Relaxed structures: P63cm GdInO3(11-20) on P63/mmc Sc2O2S(0001)

1 cell of GdInO3(11-20) on 12 of Sc2O2S(0001), with [1-100] along [1-210]; the film is strained by −0.6% and −3.4% in the plane and +2.1% along its normal. The learned potential PET-MAD placed the film on the substrate, for up to three pairs of terminations. DFT then relaxed up to 6 Å on each side of the interface, with the rest of the substrate held and the rest of the film rigid, and the same atoms of each slab alone.

The interface (36 Gd, 36 In, 180 O, 36 S and 72 Sc atoms), relaxed in r2SCAN+rVV10:
360
Lattice="-5.2911 -9.1644 0 10.5821 -6.1096 0 0 0 50.4" pbc="T T F"
O 5.288 -13.236 6.647
O -0.003 -10.182 6.647
O 3.525 -10.182 6.647
O 7.052 -10.182 6.647
O -1.766 -7.127 6.647
O 1.761 -7.127 6.647
O 5.288 -7.127 6.647
O 8.816 -7.127 6.647
O -0.003 -4.072 6.647
O 3.525 -4.072 6.647
O 7.052 -4.072 6.647
O 1.761 -1.017 6.647
Sc 1.759 -11.201 7.223
Sc 5.287 -11.201 7.223
Sc -3.532 -8.147 7.223
Sc -0.004 -8.147 7.223
Sc 3.523 -8.147 7.223
Sc 7.051 -8.147 7.223
Sc -1.768 -5.092 7.223
Sc 1.76 -5.092 7.223
Sc 5.287 -5.092 7.223
Sc 8.814 -5.092 7.223
Sc -0.004 -2.037 7.223
Sc 3.523 -2.037 7.223
S 3.523 -12.22 9.007
S 7.051 -12.22 9.007
S -1.768 -9.165 9.007
S 1.76 -9.165 9.007
S 5.287 -9.165 9.007
S 8.815 -9.165 9.007
S -0.004 -6.111 9.007
S 3.523 -6.111 9.007
S 7.051 -6.111 9.007
S 10.578 -6.111 9.007
S 1.76 -3.056 9.007
S 5.287 -3.056 9.007
Sc 1.76 -11.203 10.795
Sc 5.288 -11.203 10.795
Sc -3.531 -8.148 10.795
Sc -0.003 -8.148 10.795
Sc 3.524 -8.148 10.795
Sc 7.051 -8.148 10.795
Sc -1.767 -5.093 10.795
Sc 1.76 -5.093 10.795
Sc 5.288 -5.093 10.795
Sc 8.815 -5.093 10.795
Sc -0.003 -2.038 10.795
Sc 3.524 -2.038 10.795
O 5.287 -13.238 11.311
O -0.004 -10.183 11.311
O 3.523 -10.183 11.311
O 7.051 -10.183 11.311
O -1.768 -7.128 11.311
O 1.76 -7.128 11.311
O 5.287 -7.128 11.311
O 8.814 -7.128 11.311
O -0.004 -4.073 11.311
O 3.523 -4.073 11.311
O 7.051 -4.073 11.311
O 1.76 -1.019 11.311
O 1.764 -11.201 12.941
O 5.291 -11.201 12.941
O -3.527 -8.146 12.941
O 0 -8.146 12.941
O 3.527 -8.146 12.941
O 7.055 -8.146 12.941
O -1.764 -5.091 12.941
O 1.764 -5.091 12.941
O 5.291 -5.091 12.941
O 8.818 -5.091 12.941
O 0 -2.036 12.941
O 3.527 -2.037 12.941
Sc 5.291 -13.238 13.465
Sc 0 -10.183 13.465
Sc 3.527 -10.183 13.465
Sc 7.055 -10.183 13.465
Sc -1.764 -7.128 13.465
Sc 1.764 -7.128 13.465
Sc 5.291 -7.128 13.465
Sc 8.818 -7.128 13.465
Sc 0 -4.073 13.465
Sc 3.527 -4.073 13.465
Sc 7.055 -4.073 13.465
Sc 1.764 -1.018 13.465
S 3.527 -12.219 15.257
S -1.764 -9.164 15.257
S 1.764 -9.164 15.257
S 5.291 -9.164 15.257
S -3.527 -6.11 15.257
S 0 -6.11 15.257
S 3.527 -6.11 15.257
S 7.055 -6.11 15.257
S -1.764 -3.055 15.257
S 1.764 -3.055 15.257
S 5.291 -3.055 15.257
S 0 0 15.257
Sc 5.291 -13.238 17.05
Sc 0 -10.183 17.05
Sc 3.527 -10.183 17.05
Sc 7.055 -10.183 17.05
Sc -1.764 -7.128 17.05
Sc 1.764 -7.128 17.05
Sc 5.291 -7.128 17.05
Sc 8.818 -7.128 17.05
Sc 0 -4.073 17.05
Sc 3.527 -4.073 17.05
Sc 7.055 -4.073 17.05
Sc 1.764 -1.018 17.05
O 1.764 -11.201 17.573
O 5.291 -11.201 17.573
O -3.527 -8.146 17.573
O 0 -8.146 17.573
O 3.527 -8.146 17.573
O 7.055 -8.146 17.573
O -1.764 -5.091 17.573
O 1.764 -5.091 17.573
O 5.291 -5.091 17.573
O 8.818 -5.091 17.573
O 0 -2.036 17.573
O 3.527 -2.037 17.573
O 5.318 -13.256 19.2
O -3.521 -10.184 19.237
O -0.028 -10.173 19.21
O 3.516 -10.176 19.164
O 7.085 -10.197 19.2
O -1.765 -7.127 19.222
O 1.741 -7.108 19.211
O 5.291 -7.119 19.169
O 8.845 -7.143 19.212
O 0.004 -4.078 19.237
O 3.507 -4.061 19.219
O 7.047 -4.078 19.169
Sc 5.297 -11.205 19.642
Sc 7.062 -8.149 19.645
Sc 8.824 -5.097 19.645
Sc 1.721 -11.192 19.678
Sc 3.498 -8.114 19.678
Sc 5.254 -5.07 19.717
Sc -3.497 -8.162 19.762
Sc -0.014 -8.138 19.759
Sc -1.735 -5.11 19.762
Sc 1.766 -5.083 19.816
Sc 0.042 -2.061 19.771
Sc 3.521 -2.043 19.816
S 3.494 -12.197 21.317
S 5.255 -9.148 21.316
S 7.008 -6.084 21.384
S 1.738 -9.151 21.466
S 3.537 -6.094 21.547
S 5.282 -3.071 21.547
S -5.223 -9.189 21.591
S -1.727 -9.173 21.641
S -3.479 -6.138 21.597
S 0.025 -6.138 21.641
S -1.709 -3.102 21.591
S 1.812 -3.083 21.65
Sc 3.437 -14.17 22.959
Sc 5.138 -11.113 22.961
Sc 6.934 -8.113 22.96
Sc 1.777 -11.186 23.166
Sc 3.518 -8.167 23.165
Sc 0.095 -8.202 23.435
Sc -3.441 -8.211 23.472
Sc 5.465 -5.194 23.481
Sc -1.664 -5.135 23.472
Sc 0.107 -2.099 23.464
O 8.631 -7.021 23.637
O 1.857 -13.138 23.737
O 5.031 -13.059 23.681
O 3.482 -10.157 23.656
O 6.771 -10.048 23.682
O 5.249 -7.263 23.739
Sc 1.959 -5.203 23.857
Sc 3.721 -2.152 23.856
O 0.167 -10.224 23.997
O 1.882 -7.254 23.997
O -1.629 -7.206 24.137
O 3.787 -4.224 24.13
O 0.171 -4.149 24.081
O 1.915 -1.13 24.081
O 6.562 -5.829 25.413
O -3.953 -8.039 25.458
O -2.069 -4.778 25.459
O -0.309 -1.858 25.541
In 4.869 -12.965 25.745
In 6.609 -9.957 25.746
In 8.444 -6.913 25.677
O 3.184 -11.823 25.87
O 4.775 -9.075 25.875
O -1.631 -11.274 26.131
O 1.892 -5.171 26.13
Gd -3.689 -10.077 26.482
O 0.838 -8.632 26.476
Gd -0.172 -3.986 26.482
Gd -2.338 -6.797 26.591
Gd 2.863 -9.804 26.66
O 7.314 -8.262 26.72
Gd 5.132 -7.043 26.664
O 9.045 -5.259 26.718
Gd 6.896 -3.985 26.665
O 6.184 -11.719 26.753
In 3.14 -3.851 27.333
In -0.407 -9.983 27.45
In 1.386 -6.877 27.449
O -2.113 -8.81 27.532
O -0.482 -5.984 27.531
O 4.891 -4.867 27.467
O 1.226 -11.189 27.796
O 3.246 -7.694 27.794
O 1.375 -2.83 27.762
O -4.672 -9.346 28.541
O -1.294 -3.496 28.542
O 3.962 -10.444 28.557
In 5.791 -11.493 28.799
In 7.586 -8.45 28.796
O 5.861 -7.256 28.793
In 9.344 -5.402 28.794
O 7.441 -4.513 28.792
O -2.985 -6.42 28.874
O -0.675 -9.795 29.677
O 1.089 -6.734 29.675
O 3.415 -4.011 29.657
Gd 0.32 -2.217 29.749
O 4.596 -12.847 29.844
Gd 2.39 -11.584 29.802
O 6.368 -9.784 29.846
Gd -2.812 -8.559 29.752
Gd 4.167 -8.514 29.801
Gd -1.044 -5.497 29.752
Gd 5.481 -5.213 29.774
O 8.809 -7.123 29.855
O 2.276 -9.469 30.697
In 0.499 -8.431 30.843
In 2.255 -5.377 30.844
O 0.529 -4.199 30.768
In 4.021 -2.321 30.841
O 2.143 -1.395 30.77
O 0.587 -12.409 30.952
O -1.305 -7.381 31.042
O 3.959 -6.556 30.952
O 6.632 -5.854 31.716
O -3.979 -8.084 31.809
O -2.059 -4.773 31.809
In 4.9 -13.013 31.917
In 6.667 -9.957 31.92
In 8.435 -6.903 31.918
O 3.174 -11.837 31.991
O 4.788 -9.031 31.991
O -0.372 -1.847 32.096
O 0.82 -8.627 32.941
O 1.967 -5.205 32.943
O 3.729 -2.153 32.94
O 6.111 -11.682 33.047
Gd 2.91 -9.839 32.995
O 7.258 -8.259 33.046
Gd 5.072 -7.008 33.003
Gd -2.381 -6.783 32.994
O 9.019 -5.208 33.05
Gd -0.22 -3.953 32.987
Gd 6.835 -3.954 33.004
Gd 1.544 -0.897 32.986
O 4.921 -4.901 33.893
O -2.116 -8.781 33.997
O -0.503 -5.977 33.999
In -0.391 -9.959 34.073
In 1.375 -6.903 34.07
In 3.144 -3.849 34.071
O 1.313 -11.138 34.181
O 3.232 -7.826 34.181
O 1.341 -2.799 34.271
O 3.987 -10.436 34.945
O -4.705 -9.355 35.038
O -1.334 -3.502 35.038
In 5.79 -11.485 35.146
In 7.546 -8.431 35.145
In 9.312 -5.375 35.149
O 5.82 -7.255 35.22
O 7.434 -4.449 35.219
O -3.017 -6.429 35.325
Gd 2.426 -11.59 36.231
O -0.678 -9.787 36.172
Gd -2.865 -8.535 36.216
Gd 4.19 -8.536 36.233
O 1.083 -6.736 36.169
Gd -1.101 -5.479 36.215
Gd 5.555 -5.257 36.224
O 3.465 -4.045 36.17
Gd 0.265 -2.2 36.223
O 4.612 -12.841 36.275
O 6.374 -9.79 36.278
O 8.756 -7.1 36.276
O 2.276 -9.483 37.122
O 0.529 -4.199 37.226
O 2.143 -1.395 37.227
In 0.499 -8.431 37.3
In 2.255 -5.377 37.302
In 4.021 -2.321 37.298
O 0.587 -12.409 37.41
O 3.959 -6.556 37.41
O -1.305 -7.381 37.5
O 6.632 -5.854 38.174
O -3.979 -8.084 38.267
O -2.059 -4.773 38.266
In 4.9 -13.013 38.374
O 3.174 -11.837 38.449
In 6.667 -9.957 38.378
O 4.788 -9.031 38.448
In 8.435 -6.903 38.375
O -0.372 -1.847 38.554
Gd -3.788 -10.031 39.415
Gd 2.946 -9.844 39.419
O 0.864 -8.647 39.36
Gd 5.132 -7.024 39.432
Gd -2.427 -6.757 39.428
O 1.915 -5.191 39.358
Gd 6.888 -3.982 39.432
Gd -0.273 -3.943 39.418
O 3.686 -2.128 39.355
O 6.103 -11.672 39.535
O 7.281 -8.275 39.524
O 9.044 -5.221 39.526
O 4.902 -4.865 40.264
In -0.369 -9.981 40.402
O -2.097 -8.775 40.379
In 1.401 -6.917 40.406
O -0.514 -6.031 40.384
In 3.105 -3.834 40.391
O 1.328 -11.163 40.567
O 3.28 -7.783 40.571
O 1.293 -2.793 40.658
O 3.899 -10.397 41.348
O -4.608 -9.303 41.496
O -1.307 -3.585 41.496
O 5.814 -7.177 41.631
O 7.358 -4.502 41.631
In 4.028 -14.543 41.706
In 5.753 -11.47 41.713
In 7.551 -8.44 41.706
O -2.987 -6.428 41.802
O 3.398 -4 42.443
Gd 2.399 -11.607 42.534
O -0.663 -9.799 42.45
Gd -2.732 -8.576 42.513
Gd 4.196 -8.495 42.536
O 1.096 -6.75 42.453
Gd -0.999 -5.573 42.515
Gd 5.43 -5.173 42.466
Gd 0.305 -2.217 42.558
O 4.438 -12.753 42.68
O 6.209 -9.69 42.68
O 8.914 -7.185 42.65
O 2.306 -9.477 43.525
In 0.572 -8.481 43.565
In 2.224 -5.36 43.566
O 0.535 -4.255 43.648
In 3.988 -2.305 43.565
O 2.186 -1.398 43.646
O 0.503 -12.362 43.678
O 3.903 -6.472 43.679
O -1.174 -7.475 43.829

The strained slab of P63cm GdInO3(11-20) alone (36 Gd, 36 In and 108 O atoms), relaxed in r2SCAN+rVV10:
180
Lattice="-5.2911 -9.1644 0 10.5821 -6.1096 0 0 0 32" pbc="T T F"
O 6.748 -5.943 6.705
O 3.168 -11.888 6.89
O 4.817 -9.034 6.89
O -4.057 -7.997 6.854
O -2.163 -4.717 6.854
In 4.852 -12.993 6.98
In 6.617 -9.936 6.98
In 8.492 -6.948 6.982
O -0.361 -1.835 7.01
O 0.942 -8.698 7.908
O 1.794 -5.122 7.881
O 3.563 -2.059 7.882
Gd -3.752 -10.024 7.989
Gd 2.929 -9.848 7.972
Gd 5.182 -7.042 8.024
Gd -0.254 -3.967 7.989
Gd 6.915 -4.037 8.023
O 6.002 -11.619 8.112
O 7.277 -8.278 8.102
Gd -2.525 -6.694 8.072
O 9.035 -5.23 8.101
O 4.924 -4.891 8.781
In -0.398 -9.964 8.874
O -2.123 -8.707 8.94
In 1.369 -6.904 8.874
O -0.582 -6.035 8.939
In 3.095 -3.832 8.866
O 1.315 -11.21 9.086
O 3.302 -7.77 9.085
O 1.249 -2.764 9.223
O 3.925 -10.428 9.897
O -4.676 -9.307 9.98
O -1.335 -3.521 9.981
In 5.731 -11.465 10.179
In 7.555 -8.452 10.165
O 5.836 -7.251 10.171
In 9.325 -5.384 10.162
O 7.419 -4.504 10.169
O -3.06 -6.384 10.289
O -0.66 -9.807 11.068
Gd -2.817 -8.553 11.146
O 1.101 -6.75 11.066
Gd -1.058 -5.505 11.146
O 3.424 -4.022 11.058
O 4.551 -12.827 11.235
Gd 2.362 -11.574 11.171
O 6.323 -9.764 11.237
Gd 4.14 -8.504 11.171
O 8.772 -7.108 11.23
Gd 5.489 -5.223 11.151
Gd 0.275 -2.197 11.163
O 2.263 -9.467 12.079
In 0.485 -8.429 12.231
In 2.241 -5.375 12.233
O 0.515 -4.197 12.157
In 4.007 -2.319 12.229
O 2.129 -1.393 12.158
O 0.573 -12.407 12.341
O 3.945 -6.554 12.341
O -1.318 -7.379 12.431
O 6.618 -5.852 13.105
O -3.993 -8.082 13.198
O -2.073 -4.771 13.197
In 4.886 -13.011 13.305
In 6.653 -9.956 13.309
In 8.421 -6.901 13.306
O 3.16 -11.835 13.38
O 4.774 -9.029 13.379
O -0.385 -1.845 13.485
O 0.806 -8.625 14.33
O 1.953 -5.203 14.332
O 3.715 -2.151 14.329
O 6.097 -11.68 14.436
Gd 2.896 -9.837 14.383
O 7.244 -8.257 14.435
Gd 5.058 -7.006 14.391
Gd -2.395 -6.781 14.383
O 9.005 -5.206 14.438
Gd -0.234 -3.951 14.376
Gd 6.821 -3.952 14.393
Gd 1.53 -0.895 14.375
O 4.907 -4.899 15.282
O -2.13 -8.78 15.385
O -0.517 -5.975 15.387
In -0.405 -9.957 15.462
In 1.361 -6.901 15.458
In 3.13 -3.847 15.46
O 1.299 -11.136 15.569
O 3.219 -7.824 15.57
O 1.327 -2.797 15.66
O 3.973 -10.434 16.333
O -4.719 -9.353 16.426
O -1.348 -3.5 16.427
In 5.776 -11.483 16.535
In 7.532 -8.429 16.534
In 9.298 -5.373 16.538
O 5.806 -7.253 16.609
O 7.42 -4.447 16.608
O -3.031 -6.427 16.714
Gd 2.412 -11.588 17.62
O -0.692 -9.785 17.561
Gd -2.879 -8.533 17.605
Gd 4.176 -8.534 17.621
O 1.069 -6.734 17.558
Gd -1.115 -5.478 17.604
Gd 5.541 -5.255 17.612
O 3.451 -4.043 17.559
Gd 0.251 -2.199 17.612
O 4.599 -12.839 17.664
O 6.36 -9.789 17.667
O 8.742 -7.098 17.665
O 2.262 -9.482 18.511
O 0.515 -4.197 18.614
O 2.129 -1.393 18.616
In 0.485 -8.429 18.689
In 2.241 -5.375 18.691
In 4.007 -2.319 18.687
O 0.573 -12.407 18.799
O 3.945 -6.554 18.798
O -1.318 -7.379 18.889
O 6.618 -5.852 19.562
O -3.993 -8.082 19.656
O -2.073 -4.771 19.655
In 4.886 -13.011 19.763
O 3.16 -11.835 19.838
In 6.653 -9.956 19.767
O 4.774 -9.029 19.837
In 8.421 -6.901 19.764
O -0.385 -1.845 19.943
O 0.85 -8.645 20.748
O 1.901 -5.189 20.747
O 3.672 -2.126 20.743
Gd 2.932 -9.842 20.807
Gd 5.118 -7.022 20.821
Gd -2.441 -6.755 20.817
Gd 6.874 -3.98 20.82
Gd -0.287 -3.941 20.806
Gd 1.489 -0.864 20.804
O 6.089 -11.67 20.924
O 7.267 -8.273 20.913
O 9.03 -5.219 20.915
O 4.888 -4.863 21.652
In -0.383 -9.979 21.791
O -2.111 -8.773 21.768
In 1.387 -6.915 21.795
O -0.527 -6.029 21.773
In 3.091 -3.832 21.78
O 1.314 -11.161 21.956
O 3.266 -7.781 21.959
O 1.28 -2.791 22.047
O 3.885 -10.396 22.736
O -4.622 -9.301 22.884
O -1.321 -3.583 22.885
O 5.8 -7.175 23.02
O 7.344 -4.5 23.02
In 5.739 -11.468 23.102
In 7.537 -8.438 23.094
In 9.305 -5.376 23.095
O -3.001 -6.426 23.191
O -0.677 -9.797 23.839
O 1.082 -6.748 23.842
O 3.384 -3.999 23.831
Gd 2.385 -11.605 23.922
Gd -2.746 -8.574 23.901
Gd 4.182 -8.493 23.925
Gd -1.013 -5.571 23.903
Gd 5.416 -5.171 23.854
Gd 0.291 -2.216 23.947
O 8.9 -7.183 24.039
O 4.425 -12.751 24.068
O 6.195 -9.688 24.069
O 2.292 -9.475 24.914
In 0.559 -8.479 24.953
In 2.21 -5.358 24.955
O 0.521 -4.253 25.036
In 3.974 -2.303 24.954
O 2.172 -1.396 25.035
O 0.489 -12.361 25.067
O 3.889 -6.47 25.068
O -1.188 -7.473 25.218
